Relaxed structures from a DFT study of H at the Σ5 (210)[001] symmetric tilt grain boundary in fcc Ir

They can include metastable forms and reference structures, such as a clean host or a free molecule. Learned potentials proposed many of the starting structures, and made any amorphous part.

A periodic cell (HIr150), relaxed in r2SCAN with the first 25 atoms held:
151
Lattice="9.6125 4.2988 0 0 8.5976 0 0 0 26.6006" pbc="T T T"
Ir 0 0.479 1.174
Ir 1.923 4.778 1.174
Ir 5.767 4.778 1.174
Ir 3.845 9.077 1.174
Ir 7.69 9.077 1.174
Ir 0 3.017 1.84
Ir 3.845 3.017 1.84
Ir 1.923 7.316 1.84
Ir 5.767 7.316 1.84
Ir 7.69 11.615 1.84
Ir 0 2.996 24.702
Ir 3.845 2.996 24.702
Ir 1.923 7.295 24.702
Ir 5.767 7.295 24.702
Ir 7.69 11.594 24.702
Ir 0 0.45 25.368
Ir 1.923 4.749 25.368
Ir 5.767 4.749 25.368
Ir 3.845 9.048 25.368
Ir 7.69 9.048 25.368
Ir 1.922 2.208 26.577
Ir 0 6.507 26.577
Ir 3.845 6.507 26.577
Ir 7.69 6.507 26.577
Ir 5.767 10.806 26.577
Ir 1.923 1.299 2.747
Ir 0 5.599 2.746
Ir 3.845 5.599 2.746
Ir 7.69 5.598 2.747
Ir 5.768 9.897 2.746
Ir 1.923 3.857 3.642
Ir 5.768 3.857 3.642
Ir 0 8.156 3.643
Ir 3.845 8.156 3.643
Ir 7.69 8.156 3.642
Ir 0 2.156 4.45
Ir 3.846 2.156 4.45
Ir 1.922 6.455 4.45
Ir 5.768 6.455 4.45
Ir 7.69 10.754 4.45
Ir 3.845 4.731 5.323
Ir 7.689 4.73 5.324
Ir 1.922 9.029 5.324
Ir 5.768 9.029 5.324
Ir 9.611 9.03 5.322
Ir 1.923 3.016 6.22
Ir 5.767 3.015 6.226
Ir 0 7.314 6.228
Ir 3.845 7.314 6.227
Ir 7.691 7.314 6.226
Ir 0 1.306 7.006
Ir 1.922 5.606 7.003
Ir 5.768 5.606 7.006
Ir 3.845 9.903 7.005
Ir 7.69 9.905 7.006
Ir 0.001 3.889 7.907
Ir 3.845 3.889 7.907
Ir 7.692 3.889 7.911
Ir 1.923 8.187 7.91
Ir 5.768 8.187 7.91
Ir 1.924 2.168 8.773
Ir 0 6.463 8.784
Ir 3.845 6.463 8.783
Ir 7.691 6.461 8.782
Ir 5.767 10.761 8.782
Ir 0.007 0.465 9.595
Ir 1.923 4.761 9.585
Ir 5.766 4.761 9.591
Ir 3.842 9.061 9.593
Ir 7.691 9.06 9.591
Ir 0.001 3.024 10.48
Ir 3.842 3.025 10.477
Ir 1.922 7.315 10.492
Ir 5.773 7.316 10.48
Ir 7.686 11.615 10.483
Ir 1.911 1.294 11.385
Ir 3.847 5.594 11.397
Ir 7.687 5.594 11.395
Ir 5.772 9.892 11.391
Ir 9.61 9.896 11.398
Ir 5.766 3.839 12.062
Ir 1.919 3.864 12.066
Ir 3.863 8.124 12.063
Ir 7.692 8.137 12.062
Ir 9.601 12.433 12.067
H 2.248 1.36 13.272
Ir 3.891 2.105 13.27
Ir 1.925 6.391 13.272
Ir 5.77 6.379 13.271
Ir 9.568 6.409 13.27
Ir 7.688 10.678 13.271
Ir 1.921 3.848 14.473
Ir 5.769 3.821 14.477
Ir 3.865 8.106 14.476
Ir 7.693 8.12 14.477
Ir 9.604 12.415 14.472
Ir 0 5.584 15.144
Ir 3.849 5.58 15.144
Ir 7.689 5.581 15.145
Ir 5.774 9.878 15.149
Ir 1.913 1.281 15.154
Ir 1.924 7.3 16.048
Ir 0.002 3.009 16.059
Ir 3.844 3.01 16.062
Ir 5.775 7.301 16.059
Ir 7.689 11.601 16.057
Ir 0.008 0.447 16.943
Ir 5.768 4.743 16.947
Ir 3.844 9.042 16.944
Ir 7.692 9.042 16.946
Ir 1.924 4.743 16.953
Ir 1.925 2.149 17.767
Ir 0.001 6.444 17.756
Ir 3.846 6.444 17.757
Ir 7.692 6.442 17.758
Ir 5.768 10.742 17.758
Ir 0.002 3.871 18.634
Ir 3.846 3.871 18.634
Ir 7.693 3.871 18.63
Ir 1.925 8.169 18.63
Ir 5.769 8.169 18.631
Ir 0.001 1.285 19.533
Ir 1.923 5.585 19.536
Ir 5.769 5.585 19.533
Ir 3.846 9.883 19.533
Ir 7.69 9.884 19.532
Ir 1.924 2.994 20.319
Ir 5.768 2.993 20.313
Ir 0.002 7.292 20.311
Ir 3.847 7.292 20.311
Ir 7.692 7.292 20.313
Ir -0.001 4.709 21.217
Ir 3.846 4.709 21.217
Ir 7.69 4.708 21.216
Ir 1.923 9.007 21.216
Ir 5.768 9.007 21.216
Ir 0.001 2.133 22.09
Ir 3.846 2.133 22.09
Ir 1.923 6.433 22.09
Ir 5.768 6.432 22.09
Ir 7.691 10.731 22.09
Ir 1.923 3.833 22.897
Ir 5.768 3.833 22.897
Ir 0 8.132 22.896
Ir 3.846 8.132 22.896
Ir 7.691 8.132 22.897
Ir 1.923 1.276 23.792
Ir 0 5.576 23.793
Ir 3.845 5.576 23.793
Ir 7.69 5.575 23.792
Ir 5.768 9.874 23.792

A slab (Ir149), relaxed in r2SCAN with the first 25 atoms held:
149
Lattice="9.6125 4.2988 0 0 8.5976 0 0 0 38" pbc="T T F"
Ir 3.841 2.992 17.566
Ir 1.919 7.29 17.566
Ir 5.764 7.29 17.566
Ir 9.609 7.29 17.566
Ir 7.686 11.589 17.566
Ir 1.919 4.738 18.228
Ir 5.764 4.738 18.228
Ir 9.609 4.738 18.228
Ir 3.841 9.037 18.228
Ir 7.686 9.037 18.228
Ir 1.919 2.225 19.44
Ir 3.841 6.523 19.44
Ir 7.686 6.523 19.44
Ir 5.764 10.822 19.44
Ir 9.609 10.822 19.44
Ir 1.919 4.814 20.633
Ir 5.764 4.814 20.633
Ir 9.609 4.814 20.633
Ir 3.841 9.113 20.633
Ir 7.686 9.113 20.633
Ir 3.841 3.042 21.301
Ir 1.919 7.341 21.301
Ir 5.764 7.341 21.301
Ir 9.609 7.341 21.301
Ir 7.686 11.64 21.301
Ir -0.001 2.117 6.497
Ir 3.845 2.117 6.497
Ir 1.922 6.416 6.497
Ir 5.767 6.416 6.497
Ir 7.689 10.714 6.497
Ir 1.921 3.825 7.242
Ir 5.766 3.825 7.242
Ir 3.843 8.123 7.242
Ir 7.688 8.123 7.242
Ir 9.611 12.422 7.242
Ir 1.921 1.227 7.984
Ir 3.843 5.526 7.984
Ir 7.688 5.526 7.984
Ir 5.766 9.825 7.984
Ir 9.611 9.825 7.984
Ir 3.843 3.01 8.925
Ir 1.92 7.309 8.925
Ir 5.765 7.309 8.925
Ir 9.61 7.309 8.925
Ir 7.688 11.608 8.925
Ir 1.92 4.729 9.799
Ir 5.765 4.729 9.799
Ir 9.61 4.729 9.799
Ir 3.843 9.028 9.799
Ir 7.688 9.028 9.799
Ir 1.92 2.125 10.61
Ir 3.843 6.424 10.61
Ir 7.687 6.424 10.61
Ir 5.765 10.723 10.61
Ir 9.61 10.723 10.61
Ir 3.842 3.848 11.49
Ir 7.687 3.848 11.49
Ir 1.92 8.146 11.49
Ir 5.765 8.146 11.49
Ir 9.61 8.146 11.49
Ir 1.919 5.562 12.367
Ir 5.764 5.562 12.367
Ir 9.609 5.562 12.367
Ir 3.841 9.861 12.367
Ir 7.686 9.861 12.367
Ir 1.92 2.975 13.169
Ir 5.765 2.975 13.17
Ir 3.842 7.274 13.17
Ir 7.687 7.274 13.17
Ir 9.61 11.572 13.17
Ir 3.842 4.7 14.084
Ir 7.687 4.7 14.085
Ir 1.919 8.999 14.085
Ir 5.764 8.999 14.085
Ir 9.609 8.999 14.084
Ir 3.842 2.119 14.94
Ir 1.92 6.418 14.941
Ir 5.764 6.418 14.941
Ir 9.609 6.418 14.94
Ir 7.687 10.717 14.941
Ir 1.919 3.819 15.751
Ir 5.764 3.819 15.751
Ir 3.842 8.118 15.751
Ir 7.687 8.118 15.751
Ir 9.61 12.417 15.751
Ir 1.918 1.273 16.656
Ir 3.841 5.572 16.657
Ir 7.686 5.572 16.657
Ir 5.763 9.871 16.657
Ir 9.608 9.871 16.657
Ir 1.919 1.321 22.219
Ir 3.84 5.624 22.218
Ir 7.687 5.623 22.216
Ir 5.763 9.922 22.216
Ir 9.61 9.923 22.218
Ir 1.919 3.882 23.093
Ir 5.765 3.886 23.097
Ir 3.842 8.184 23.095
Ir 7.687 8.185 23.097
Ir 9.61 12.483 23.095
Ir 3.842 2.184 23.915
Ir 1.919 6.476 23.931
Ir 5.764 6.482 23.912
Ir 9.608 6.483 23.915
Ir 7.686 10.78 23.912
Ir 3.847 4.753 24.801
Ir 7.689 4.754 24.793
Ir 1.92 9.055 24.796
Ir 5.762 9.053 24.793
Ir 9.605 9.053 24.802
Ir 1.919 3.044 25.674
Ir 5.76 3.044 25.665
Ir 3.846 7.335 25.674
Ir 7.691 7.342 25.664
Ir 9.605 11.634 25.675
Ir -0.001 1.332 26.497
Ir 1.92 5.63 26.491
Ir 5.774 5.638 26.506
Ir 3.84 9.929 26.497
Ir 7.678 9.937 26.506
Ir 0.003 3.912 27.39
Ir 3.836 3.912 27.391
Ir 7.684 3.913 27.37
Ir 1.919 8.205 27.376
Ir 5.768 8.211 27.37
Ir 1.92 2.226 28.233
Ir 0.004 6.502 28.209
Ir 3.837 6.502 28.208
Ir 7.694 6.507 28.206
Ir 5.759 10.806 28.205
Ir 1.92 4.779 29.124
Ir 5.787 4.78 29.063
Ir 9.608 4.792 29.057
Ir 3.843 9.091 29.057
Ir 7.666 9.079 29.062
Ir 0.049 3.035 30.008
Ir 3.792 3.035 30.01
Ir 1.923 7.264 30.036
Ir 5.769 7.317 29.995
Ir 7.685 11.615 29.996
Ir 1.921 1.255 30.7
Ir 3.896 5.617 30.724
Ir 9.558 9.917 30.725
Ir 7.702 5.619 30.762
Ir 5.751 9.917 30.762
Ir 5.744 3.878 31.468
Ir 3.861 8.19 31.487
Ir 7.712 8.177 31.468
Ir 9.595 12.489 31.486

A slab (HIr150), relaxed in r2SCAN with the first 25 atoms held:
151
Lattice="9.6125 4.2988 0 0 8.5976 0 0 0 38" pbc="T T F"
Ir 3.841 2.992 17.566
Ir 1.919 7.29 17.566
Ir 5.764 7.291 17.566
Ir 9.609 7.291 17.566
Ir 7.686 11.589 17.566
Ir 1.919 4.738 18.228
Ir 5.764 4.738 18.228
Ir 9.609 4.738 18.228
Ir 3.841 9.037 18.228
Ir 7.686 9.037 18.228
Ir 1.919 2.225 19.44
Ir 3.841 6.523 19.44
Ir 7.686 6.523 19.44
Ir 5.764 10.822 19.44
Ir 9.609 10.822 19.44
Ir 1.919 4.814 20.633
Ir 5.764 4.814 20.633
Ir 9.609 4.814 20.633
Ir 3.841 9.113 20.633
Ir 7.686 9.113 20.633
Ir 3.841 3.043 21.301
Ir 1.919 7.341 21.301
Ir 5.764 7.341 21.301
Ir 9.609 7.341 21.301
Ir 7.686 11.64 21.301
Ir 0 2.116 6.498
Ir 3.845 2.116 6.498
Ir 1.922 6.415 6.498
Ir 5.767 6.415 6.498
Ir 7.689 10.714 6.498
Ir 1.921 3.824 7.243
Ir 5.766 3.824 7.243
Ir 3.843 8.123 7.243
Ir 7.688 8.123 7.243
Ir 9.611 12.422 7.243
Ir 1.921 1.226 7.984
Ir 3.843 5.525 7.984
Ir 7.688 5.525 7.984
Ir 5.766 9.824 7.984
Ir 9.611 9.824 7.984
Ir 3.843 3.009 8.925
Ir 1.92 7.308 8.925
Ir 5.765 7.308 8.925
Ir 9.611 7.308 8.925
Ir 7.688 11.607 8.925
Ir 1.92 4.729 9.799
Ir 5.765 4.729 9.799
Ir 9.61 4.729 9.799
Ir 3.843 9.028 9.799
Ir 7.688 9.028 9.799
Ir 1.92 2.125 10.61
Ir 3.843 6.424 10.61
Ir 7.687 6.424 10.61
Ir 5.765 10.722 10.61
Ir 9.61 10.722 10.61
Ir 3.842 3.847 11.49
Ir 7.687 3.847 11.49
Ir 1.92 8.146 11.49
Ir 5.765 8.146 11.49
Ir 9.61 8.146 11.49
Ir 1.919 5.561 12.368
Ir 5.764 5.561 12.368
Ir 9.609 5.561 12.367
Ir 3.841 9.86 12.368
Ir 7.686 9.86 12.368
Ir 1.92 2.974 13.17
Ir 5.765 2.974 13.17
Ir 3.842 7.273 13.17
Ir 7.687 7.273 13.17
Ir 9.61 11.572 13.17
Ir 3.842 4.7 14.085
Ir 7.687 4.7 14.085
Ir 1.919 8.999 14.085
Ir 5.764 8.999 14.085
Ir 9.609 8.999 14.085
Ir 3.842 2.119 14.94
Ir 1.919 6.418 14.94
Ir 5.764 6.418 14.941
Ir 9.609 6.418 14.94
Ir 7.687 10.717 14.94
Ir 1.919 3.819 15.751
Ir 5.764 3.819 15.751
Ir 3.842 8.118 15.751
Ir 7.687 8.118 15.751
Ir 9.609 12.417 15.751
Ir 1.918 1.273 16.656
Ir 3.841 5.572 16.656
Ir 7.686 5.572 16.656
Ir 5.763 9.871 16.657
Ir 9.608 9.87 16.656
Ir 1.918 1.323 22.216
Ir 3.841 5.621 22.217
Ir 7.686 5.622 22.217
Ir 5.763 9.92 22.218
Ir 9.608 9.92 22.216
Ir 1.919 3.885 23.097
Ir 5.764 3.885 23.098
Ir 3.842 8.184 23.098
Ir 7.687 8.183 23.098
Ir 9.609 12.482 23.097
Ir 3.841 2.181 23.915
Ir 1.918 6.481 23.913
Ir 5.763 6.481 23.914
Ir 9.609 6.48 23.915
Ir 7.686 10.779 23.913
Ir 3.842 4.752 24.798
Ir 7.688 4.753 24.797
Ir 1.919 9.051 24.799
Ir 5.763 9.051 24.799
Ir 9.61 9.05 24.799
Ir 1.919 3.038 25.67
Ir 5.764 3.037 25.673
Ir 3.84 7.337 25.672
Ir 7.686 7.337 25.673
Ir 9.608 11.635 25.671
Ir 0.001 1.331 26.499
Ir 1.92 5.63 26.497
Ir 5.764 5.631 26.498
Ir 3.836 9.928 26.5
Ir 7.687 9.927 26.497
Ir 3.842 3.907 27.378
Ir 7.684 3.905 27.378
Ir 1.92 8.207 27.384
Ir 5.763 8.204 27.383
Ir 9.61 8.206 27.383
Ir 1.924 2.204 28.232
Ir 3.842 6.509 28.217
Ir 7.695 6.502 28.208
Ir 5.764 10.807 28.212
Ir 9.61 10.804 28.213
Ir 1.92 4.789 29.066
Ir 5.763 4.795 29.068
Ir 9.607 4.787 29.069
Ir 3.847 9.086 29.073
Ir 7.683 9.086 29.065
Ir 0 3.005 30.012
Ir 3.85 3.018 29.998
Ir 1.911 7.309 29.998
Ir 5.772 7.31 30.022
Ir 7.687 11.607 30.002
Ir 1.905 1.323 30.809
Ir 3.844 5.608 30.766
Ir 7.687 5.607 30.76
Ir 5.772 9.908 30.755
Ir 9.608 9.902 30.761
Ir 1.924 3.914 31.497
Ir 5.768 3.894 31.499
Ir 3.838 8.168 31.505
Ir 7.697 8.19 31.5
Ir 9.589 12.467 31.501
H 2.843 9.449 32.256

A slab (HIr150), relaxed in r2SCAN with the first 25 atoms held:
151
Lattice="9.6125 4.2988 0 0 8.5976 0 0 0 38" pbc="T T F"
Ir 3.841 2.992 17.566
Ir 1.919 7.29 17.566
Ir 5.764 7.291 17.566
Ir 9.609 7.291 17.566
Ir 7.686 11.589 17.566
Ir 1.919 4.738 18.228
Ir 5.764 4.738 18.228
Ir 9.609 4.738 18.228
Ir 3.841 9.037 18.228
Ir 7.686 9.037 18.228
Ir 1.919 2.225 19.44
Ir 3.841 6.523 19.44
Ir 7.686 6.523 19.44
Ir 5.764 10.822 19.44
Ir 9.609 10.822 19.44
Ir 1.919 4.814 20.633
Ir 5.764 4.814 20.633
Ir 9.609 4.814 20.633
Ir 3.841 9.113 20.633
Ir 7.686 9.113 20.633
Ir 3.841 3.043 21.301
Ir 1.919 7.341 21.301
Ir 5.764 7.341 21.301
Ir 9.609 7.341 21.301
Ir 7.686 11.64 21.301
H 0.037 3.202 5.298
Ir 0.002 2.118 6.47
Ir 3.857 2.109 6.499
Ir 1.923 6.422 6.499
Ir 5.758 6.41 6.498
Ir 7.693 10.721 6.498
Ir 1.931 3.831 7.248
Ir 5.768 3.826 7.241
Ir 0 8.122 7.246
Ir 3.847 8.125 7.241
Ir 7.683 8.129 7.249
Ir 1.925 1.236 7.979
Ir 0 5.533 7.995
Ir 3.844 5.53 7.99
Ir 7.688 5.535 7.978
Ir 5.771 9.829 7.99
Ir -0.001 3.019 8.928
Ir 3.841 3.01 8.923
Ir 1.922 7.313 8.925
Ir 5.772 7.309 8.924
Ir 7.691 11.612 8.925
Ir 0 0.439 9.798
Ir 1.922 4.732 9.795
Ir 5.766 4.731 9.801
Ir 3.845 9.031 9.8
Ir 7.69 9.031 9.796
Ir 1.923 2.128 10.61
Ir 0 6.428 10.613
Ir 3.845 6.429 10.61
Ir 7.689 6.427 10.61
Ir 5.766 10.728 10.61
Ir 3.844 3.851 11.488
Ir 7.689 3.851 11.489
Ir 1.92 8.149 11.489
Ir 5.766 8.15 11.488
Ir 9.611 8.147 11.489
Ir 1.921 5.564 12.368
Ir 5.765 5.564 12.368
Ir 9.61 5.565 12.368
Ir 3.843 9.863 12.369
Ir 7.687 9.863 12.368
Ir 1.922 2.977 13.17
Ir 5.766 2.977 13.169
Ir 3.843 7.276 13.169
Ir 7.687 7.276 13.17
Ir 9.611 11.575 13.17
Ir 3.842 4.702 14.084
Ir 7.687 4.702 14.085
Ir 1.921 9.001 14.084
Ir 5.766 9.001 14.084
Ir 9.611 8.999 14.079
Ir 3.843 2.121 14.94
Ir 1.92 6.42 14.942
Ir 5.765 6.42 14.94
Ir 9.611 6.42 14.942
Ir 7.688 10.718 14.942
Ir 1.919 3.821 15.751
Ir 5.765 3.821 15.751
Ir 3.843 8.119 15.751
Ir 7.688 8.12 15.75
Ir 9.61 12.418 15.751
Ir 1.919 1.274 16.656
Ir 3.841 5.572 16.656
Ir 7.686 5.573 16.657
Ir 5.763 9.871 16.656
Ir 9.608 9.871 16.657
Ir 1.919 1.322 22.218
Ir 3.841 5.621 22.217
Ir 7.686 5.621 22.217
Ir 5.763 9.92 22.217
Ir 9.608 9.92 22.217
Ir 1.92 3.884 23.098
Ir 5.765 3.884 23.098
Ir 3.842 8.183 23.097
Ir 7.687 8.183 23.098
Ir 9.61 12.482 23.097
Ir 3.841 2.181 23.914
Ir 1.919 6.48 23.914
Ir 5.764 6.48 23.914
Ir 9.609 6.48 23.914
Ir 7.686 10.779 23.914
Ir 3.842 4.752 24.798
Ir 7.687 4.752 24.798
Ir 1.92 9.05 24.798
Ir 5.765 9.05 24.798
Ir 9.61 9.05 24.798
Ir 1.919 3.037 25.672
Ir 5.764 3.037 25.672
Ir 3.841 7.336 25.672
Ir 7.686 7.336 25.672
Ir 9.609 11.635 25.672
Ir 1.92 5.629 26.498
Ir 5.765 5.629 26.498
Ir 9.61 5.629 26.498
Ir 3.842 9.928 26.498
Ir 7.687 9.928 26.498
Ir 3.842 3.905 27.381
Ir 7.687 3.905 27.381
Ir 1.92 8.204 27.381
Ir 5.765 8.204 27.381
Ir 9.61 8.204 27.381
Ir 1.921 2.206 28.216
Ir 3.843 6.505 28.215
Ir 7.688 6.505 28.216
Ir 5.766 10.803 28.215
Ir 9.611 10.804 28.216
Ir 1.919 4.789 29.068
Ir 5.764 4.789 29.068
Ir 9.609 4.789 29.068
Ir 3.842 9.088 29.068
Ir 7.687 9.088 29.068
Ir -0.001 3.007 30.011
Ir 3.844 3.007 30.011
Ir 1.922 7.306 30.011
Ir 5.767 7.306 30.011
Ir 7.689 11.605 30.011
Ir 1.921 1.305 30.764
Ir 3.844 5.604 30.764
Ir 7.689 5.604 30.764
Ir 5.766 9.903 30.764
Ir 9.611 9.903 30.764
Ir 1.922 3.889 31.5
Ir 5.768 3.889 31.5
Ir 0 8.188 31.5
Ir 3.845 8.188 31.5
Ir 7.69 8.188 31.5

A slab (HIr150), relaxed in r2SCAN with the first 25 atoms held:
151
Lattice="9.6125 4.2988 0 0 8.5976 0 0 0 38" pbc="T T F"
Ir 3.841 2.992 17.566
Ir 1.919 7.29 17.566
Ir 5.764 7.291 17.566
Ir 9.609 7.291 17.566
Ir 7.686 11.589 17.566
Ir 1.919 4.738 18.228
Ir 5.764 4.738 18.228
Ir 9.609 4.738 18.228
Ir 3.841 9.037 18.228
Ir 7.686 9.037 18.228
Ir 1.919 2.225 19.44
Ir 3.841 6.523 19.44
Ir 7.686 6.523 19.44
Ir 5.764 10.822 19.44
Ir 9.609 10.822 19.44
Ir 1.919 4.814 20.633
Ir 5.764 4.814 20.633
Ir 9.609 4.814 20.633
Ir 3.841 9.113 20.633
Ir 7.686 9.113 20.633
Ir 3.841 3.043 21.301
Ir 1.919 7.341 21.301
Ir 5.764 7.341 21.301
Ir 9.609 7.341 21.301
Ir 7.686 11.64 21.301
H 3.842 9.061 5.742
Ir 0.001 2.117 6.5
Ir 3.844 2.136 6.468
Ir 1.899 6.399 6.494
Ir 5.789 6.4 6.494
Ir 7.687 10.715 6.5
Ir 1.93 3.829 7.242
Ir 5.756 3.828 7.243
Ir 3.844 8.103 7.202
Ir 7.689 8.127 7.243
Ir 9.61 12.426 7.242
Ir 1.919 1.244 8.003
Ir 3.843 5.54 7.978
Ir 7.692 5.528 7.992
Ir 5.767 9.841 8.003
Ir 9.607 9.826 7.993
Ir 0.002 3.015 8.924
Ir 3.843 3.011 8.937
Ir 1.922 7.31 8.921
Ir 5.764 7.31 8.921
Ir 7.684 11.613 8.924
Ir 0.002 0.432 9.796
Ir 1.921 4.733 9.799
Ir 5.765 4.733 9.799
Ir 3.843 9.027 9.793
Ir 7.684 9.029 9.796
Ir 1.923 2.128 10.613
Ir 3.843 6.43 10.61
Ir 7.691 6.427 10.611
Ir 5.762 10.725 10.613
Ir 9.607 10.726 10.611
Ir 3.842 3.856 11.496
Ir 7.686 3.85 11.489
Ir 1.92 8.146 11.489
Ir 5.765 8.146 11.489
Ir 9.611 8.149 11.489
Ir 1.917 5.564 12.367
Ir 5.765 5.564 12.367
Ir 9.609 5.562 12.367
Ir 3.841 9.862 12.371
Ir 7.687 9.861 12.366
Ir 1.919 2.976 13.17
Ir 5.766 2.976 13.17
Ir 3.842 7.276 13.17
Ir 7.688 7.276 13.17
Ir 9.609 11.574 13.171
Ir 3.842 4.7 14.081
Ir 7.686 4.701 14.085
Ir 1.918 9 14.084
Ir 5.766 9 14.084
Ir 9.611 9 14.085
Ir 3.842 2.119 14.939
Ir 1.92 6.419 14.94
Ir 5.765 6.419 14.941
Ir 9.61 6.419 14.94
Ir 7.687 10.718 14.94
Ir 1.92 3.821 15.752
Ir 5.764 3.821 15.752
Ir 3.842 8.117 15.752
Ir 7.688 8.119 15.751
Ir 9.608 12.418 15.751
Ir 1.919 1.274 16.656
Ir 3.841 5.571 16.655
Ir 7.686 5.572 16.657
Ir 5.763 9.871 16.656
Ir 9.608 9.871 16.657
Ir 1.919 1.323 22.217
Ir 3.841 5.621 22.217
Ir 7.686 5.621 22.217
Ir 5.763 9.92 22.217
Ir 9.608 9.92 22.217
Ir 1.92 3.885 23.098
Ir 5.765 3.885 23.098
Ir 3.842 8.183 23.097
Ir 7.687 8.184 23.097
Ir 9.61 12.482 23.098
Ir 3.841 2.182 23.914
Ir 1.919 6.481 23.914
Ir 5.763 6.481 23.914
Ir 9.608 6.481 23.914
Ir 7.686 10.779 23.914
Ir 3.842 4.752 24.798
Ir 7.687 4.752 24.798
Ir 1.92 9.051 24.798
Ir 5.765 9.051 24.798
Ir 9.61 9.051 24.798
Ir 1.919 3.038 25.672
Ir 5.764 3.038 25.672
Ir 3.841 7.337 25.672
Ir 7.686 7.337 25.672
Ir 9.609 11.636 25.672
Ir 1.92 5.63 26.498
Ir 5.765 5.63 26.498
Ir 9.61 5.63 26.498
Ir 3.842 9.929 26.498
Ir 7.687 9.929 26.498
Ir 3.842 3.906 27.381
Ir 7.687 3.906 27.381
Ir 1.919 8.205 27.381
Ir 5.764 8.205 27.381
Ir 9.609 8.205 27.381
Ir 1.921 2.207 28.215
Ir 3.843 6.506 28.215
Ir 7.688 6.506 28.215
Ir 5.766 10.805 28.215
Ir 9.611 10.805 28.215
Ir 1.919 4.79 29.068
Ir 5.764 4.79 29.068
Ir 9.609 4.79 29.068
Ir 3.842 9.089 29.068
Ir 7.687 9.089 29.068
Ir -0.001 3.008 30.011
Ir 3.844 3.008 30.011
Ir 1.922 7.307 30.011
Ir 5.767 7.307 30.011
Ir 7.689 11.606 30.011
Ir 1.921 1.306 30.764
Ir 3.843 5.605 30.764
Ir 7.688 5.605 30.764
Ir 5.766 9.904 30.764
Ir 9.611 9.904 30.764
Ir 1.922 3.89 31.499
Ir 5.767 3.89 31.499
Ir 0 8.189 31.499
Ir 3.845 8.189 31.499
Ir 7.69 8.189 31.499
